Relaxed surfaces of Ti3MoC4 (P63/mmc)

Miller indices refer to the conventional cell with roughly a = 3.0 Å, c = 20.2 Å. A slab's termination, or an adsorbate's site, needn't be the most stable one. Unless it was free, the lattice is the bulk crystal's, which may come from another functional.

A (10-10) slab (32 C, 8 Mo and 24 Ti atoms), relaxed in r2SCAN:
64
Lattice="3.0408 0 0 0 20.192 0 0 0 29.6228" pbc="T T F"
Mo 0 15.144 7.661
C 1.52 13.828 8.296
C 1.52 16.46 8.296
Ti 0 12.632 9.248
Ti 0 17.656 9.248
C 1.52 11.37 10.011
C 1.52 18.918 10.011
Mo 1.52 15.144 10.077
Ti 0 10.153 10.941
C 0 13.86 10.926
C 0 16.428 10.926
Ti 0 20.135 10.941
C 1.52 1.232 11.701
C 1.52 8.864 11.701
Ti 1.52 12.621 11.813
Ti 1.52 17.667 11.813
Ti 0 2.435 12.633
Ti 0 7.661 12.633
C 0 11.358 12.641
C 0 18.93 12.641
Mo 0 15.144 12.694
C 1.52 3.765 13.368
C 1.52 6.331 13.368
Ti 1.52 10.112 13.516
Ti 1.52 20.176 13.516
C 1.52 13.876 13.576
C 1.52 16.412 13.576
Mo 0 5.048 14.213
C 0 1.267 14.347
C 0 8.829 14.347
Ti 0 12.627 14.411
Ti 0 17.661 14.411
Ti 1.52 2.531 15.212
Ti 1.52 7.565 15.212
C 1.52 11.363 15.275
C 1.52 18.925 15.275
Mo 1.52 15.144 15.41
C 0 3.78 16.047
C 0 6.316 16.047
Ti 0 0.016 16.107
Ti 0 10.08 16.107
C 0 13.861 16.255
C 0 16.427 16.255
Mo 1.52 5.048 16.929
C 1.52 1.262 16.982
C 1.52 8.834 16.982
Ti 1.52 12.531 16.989
Ti 1.52 17.757 16.989
Ti 0 2.525 17.81
Ti 0 7.571 17.81
C 0 11.328 17.922
C 0 18.96 17.922
Ti 1.52 0.057 18.681
C 1.52 3.764 18.696
C 1.52 6.332 18.696
Ti 1.52 10.039 18.681
Mo 0 5.048 19.546
C 0 1.274 19.611
C 0 8.822 19.611
Ti 1.52 2.536 20.375
Ti 1.52 7.56 20.375
C 0 3.732 21.327
C 0 6.364 21.327
Mo 1.52 5.048 21.961

A (10-12) slab (40 C, 10 Mo and 30 Ti atoms), relaxed in r2SCAN:
80
Lattice="3.0408 0 0 0 20.8676 0 0 0 29.5612" pbc="T T F"
Ti 1.52 16.806 7.532
Mo 0 14.114 7.8
C 1.52 12.68 8.06
C 0 17.796 8.444
Ti 0 11.305 8.716
C 1.52 15.206 8.794
C 1.52 9.88 9.149
Ti 0 8.498 9.756
Ti 1.52 18.78 9.752
Ti 0 16.173 9.969
C 1.52 7.034 10.175
Mo 1.52 13.528 10.156
C 1.52 2.796 10.546
C 0 12.073 10.656
Ti 0 5.71 10.779
C 0 19.823 10.765
C 1.52 4.118 11.137
C 1.52 17.195 11.083
Ti 1.52 10.643 11.209
C 0 14.541 11.336
C 0 9.222 11.7
Mo 0 2.72 11.863
Ti 1.52 20.757 11.96
Ti 1.52 7.791 12.265
Ti 0 18.166 12.255
Ti 1.52 15.54 12.499
C 0 6.329 12.728
Mo 0 12.867 12.691
C 0 0.987 13.062
C 1.52 11.422 13.217
Ti 1.52 4.897 13.294
C 1.52 19.216 13.361
C 0 16.536 13.635
Ti 0 9.971 13.737
C 0 3.479 13.839
C 1.52 13.881 13.875
Mo 1.52 1.99 14.324
C 1.52 8.547 14.26
Ti 0 20.197 14.519
Ti 0 7.11 14.781
Ti 1.52 17.544 14.781
Ti 0 14.891 15.043
Mo 1.52 12.231 15.237
C 1.52 5.674 15.301
C 1.52 0.34 15.686
C 0 10.742 15.722
Ti 0 4.25 15.824
C 0 18.552 15.926
C 1.52 15.873 16.2
C 1.52 2.799 16.344
Ti 1.52 9.324 16.268
C 0 13.234 16.5
C 0 7.892 16.834
Mo 0 1.354 16.87
Ti 1.52 19.548 17.063
Ti 1.52 6.43 17.296
Ti 0 16.922 17.306
Ti 1.52 14.331 17.601
Mo 0 11.501 17.699
C 0 4.998 17.862
C 0 20.547 18.225
Ti 1.52 3.578 18.353
C 1.52 10.103 18.425
C 1.52 17.894 18.478
Ti 0 8.511 18.783
C 0 15.265 18.796
C 0 2.148 18.905
C 1.52 11.424 19.016
Mo 1.52 0.693 19.406
C 1.52 7.187 19.387
Ti 0 18.915 19.592
Ti 0 5.723 19.805
Ti 1.52 16.309 19.809
C 1.52 4.341 20.412
Ti 0 2.916 20.845
C 1.52 19.882 20.767
C 0 17.293 21.117
C 1.52 1.541 21.501
Mo 0 0.107 21.761
Ti 1.52 18.282 22.029

A (10-11) slab (32 C, 8 Mo and 24 Ti atoms), relaxed in r2SCAN with the first 33 atoms held:
64
Lattice="3.0408 0 0 1.5204 20.363 0 0 0 28.735" pbc="T T F"
Ti 1.52 11.713 11.918
Ti 3.041 19.341 12.028
Ti 3.041 6.606 12.137
C 1.52 2.719 12.516
C 3.041 10.352 12.626
Ti 1.52 16.731 12.573
C 1.52 5.249 12.846
C 3.041 0.114 13.061
Mo 3.041 14.109 13.116
Ti 1.52 8.99 13.333
Mo 3.041 3.87 13.551
C 3.041 17.865 13.606
C 1.52 12.73 13.821
C 3.041 7.627 14.041
Ti 1.52 1.248 14.094
C 1.52 15.26 14.151
Ti 3.041 11.373 14.53
Ti 1.52 19.001 14.639
Ti 1.52 6.266 14.749
C 3.041 2.378 15.127
C 1.52 10.011 15.237
Ti 3.041 16.39 15.184
C 3.041 4.908 15.457
Mo 1.52 13.768 15.727
C 3.041 20.136 15.672
Ti 3.041 8.649 15.945
Mo 1.52 3.53 16.162
C 1.52 17.525 16.217
C 3.041 12.39 16.433
Ti 3.041 0.907 16.706
C 1.52 7.286 16.652
C 3.041 14.919 16.763
Ti 1.52 11.032 17.141
Ti 1.52 17.429 7.526
Mo 3.041 14.745 8.115
C 3.041 18.518 8.311
C 1.52 13.342 8.546
C 1.52 15.964 8.95
Ti 3.041 12.039 9.369
Ti 1.52 19.68 9.506
C 1.52 10.67 9.993
Ti 3.041 17.072 10.001
C 1.52 0.463 10.406
Mo 1.52 14.448 10.505
Ti 3.041 9.353 10.785
C 1.52 18.233 10.985
C 3.041 13.053 11.185
C 1.52 7.934 11.378
Ti 3.041 1.541 11.561
C 3.041 15.599 11.555
Ti 3.041 18.673 17.18
Ti 3.041 5.939 17.332
C 1.52 2.023 17.741
C 3.041 9.686 17.909
C 1.52 4.586 18.065
C 1.52 19.778 18.289
Ti 1.52 8.297 18.491
Mo 3.041 3.193 18.744
Ti 1.52 0.565 19.227
C 3.041 6.957 19.271
Ti 1.52 5.602 19.871
C 3.041 1.648 20.329
C 3.041 4.276 20.667
Mo 1.52 2.882 21.12

A (20-23) slab (64 C, 16 Mo and 48 Ti atoms), relaxed in r2SCAN with the first 72 atoms held:
128
Lattice="3.0408 0 0 1.5204 41.1494 0 0 0 29.0748" pbc="T T F"
Mo 3.041 34.342 11.602
Ti 1.52 21.445 11.763
C 1.52 40.7 11.952
C 1.52 4.689 12.063
Ti 3.041 18.805 12.141
C 3.041 27.814 12.114
C 3.041 9.796 12.167
C 1.52 32.921 12.219
C 3.041 38.06 12.33
Ti 1.52 16.166 12.519
Mo 3.041 3.269 12.679
Ti 1.52 26.411 12.734
C 1.52 35.425 12.709
Ti 1.52 8.391 12.787
Ti 3.041 31.521 12.84
Mo 3.041 13.514 12.895
C 3.041 22.507 12.865
Ti 1.52 0.617 13.055
C 1.52 19.873 13.244
C 3.041 6.987 13.407
C 3.041 25.011 13.355
Ti 1.52 39.127 13.433
C 1.52 12.094 13.511
C 1.52 30.118 13.459
C 3.041 17.232 13.622
Ti 3.041 36.488 13.811
Ti 1.52 5.583 14.026
C 1.52 14.597 14.001
Mo 1.52 23.591 13.971
Ti 3.041 10.694 14.132
Ti 3.041 28.713 14.079
C 3.041 1.68 14.157
Mo 1.52 33.836 14.187
Ti 3.041 20.939 14.347
C 3.041 40.195 14.536
C 3.041 4.184 14.647
Ti 1.52 18.3 14.725
C 1.52 27.309 14.699
C 1.52 9.29 14.752
C 3.041 32.416 14.803
C 1.52 37.554 14.914
Ti 3.041 15.66 15.103
Mo 1.52 2.763 15.264
Ti 3.041 25.905 15.319
C 3.041 34.919 15.293
Ti 3.041 7.886 15.371
C 1.52 22.002 15.45
Ti 1.52 31.016 15.424
Mo 1.52 13.008 15.479
Ti 3.041 0.112 15.639
C 3.041 19.367 15.829
C 1.52 24.505 15.939
C 1.52 6.481 15.991
C 3.041 29.612 16.044
Ti 3.041 38.621 16.017
C 3.041 11.588 16.096
C 1.52 16.726 16.206
Ti 1.52 35.982 16.396
Ti 3.041 5.078 16.611
C 3.041 14.092 16.585
Mo 3.041 23.085 16.556
C 1.52 1.174 16.742
Ti 1.52 10.188 16.716
Ti 1.52 28.208 16.664
Mo 3.041 33.33 16.771
Ti 1.52 20.434 16.932
C 1.52 39.689 17.121
C 1.52 3.678 17.232
C 3.041 8.785 17.336
Ti 3.041 17.794 17.31
C 3.041 26.803 17.283
C 1.52 31.91 17.388
Ti 1.52 17.178 7.524
Mo 3.041 14.471 7.946
C 1.52 13.045 8.289
C 3.041 18.22 8.374
Ti 3.041 37.508 8.825
C 1.52 15.633 8.86
Ti 3.041 11.704 9.035
Mo 1.52 34.781 9.238
C 1.52 10.292 9.56
Ti 1.52 19.305 9.632
C 3.041 33.356 9.581
C 1.52 38.547 9.681
Ti 3.041 16.675 9.974
C 3.041 35.95 10.143
Ti 3.041 8.961 10.264
Mo 1.52 14.023 10.316
Ti 1.52 32.017 10.33
C 3.041 20.416 10.584
C 1.52 7.496 10.786
C 3.041 12.589 10.911
C 3.041 30.61 10.867
C 1.52 17.772 11.027
Ti 3.041 39.604 10.956
Ti 1.52 36.99 11.271
C 1.52 3.407 11.37
C 3.041 15.106 11.434
Ti 3.041 6.226 11.488
Ti 1.52 11.206 11.575
Ti 1.52 29.249 11.572
C 3.041 37.019 17.559
Mo 3.041 2.258 17.85
Ti 1.52 7.36 17.876
Ti 1.52 25.405 17.87
C 3.041 21.48 18.037
Ti 3.041 30.382 17.959
C 1.52 33.196 18.079
Ti 3.041 40.756 18.182
C 1.52 18.834 18.444
C 3.041 24.014 18.52
Ti 1.52 38.136 18.509
C 3.041 5.988 18.583
C 1.52 29.102 18.661
Ti 1.52 4.588 19.119
Mo 1.52 22.585 19.112
Ti 3.041 27.649 19.184
C 3.041 0.65 19.308
Ti 3.041 19.941 19.441
C 3.041 39.207 19.778
C 3.041 3.244 19.868
C 1.52 26.307 19.88
Mo 1.52 1.821 20.212
Ti 3.041 24.901 20.392
C 1.52 20.946 20.598
Ti 1.52 40.245 20.631
C 1.52 23.546 21.106
Mo 3.041 22.125 21.47
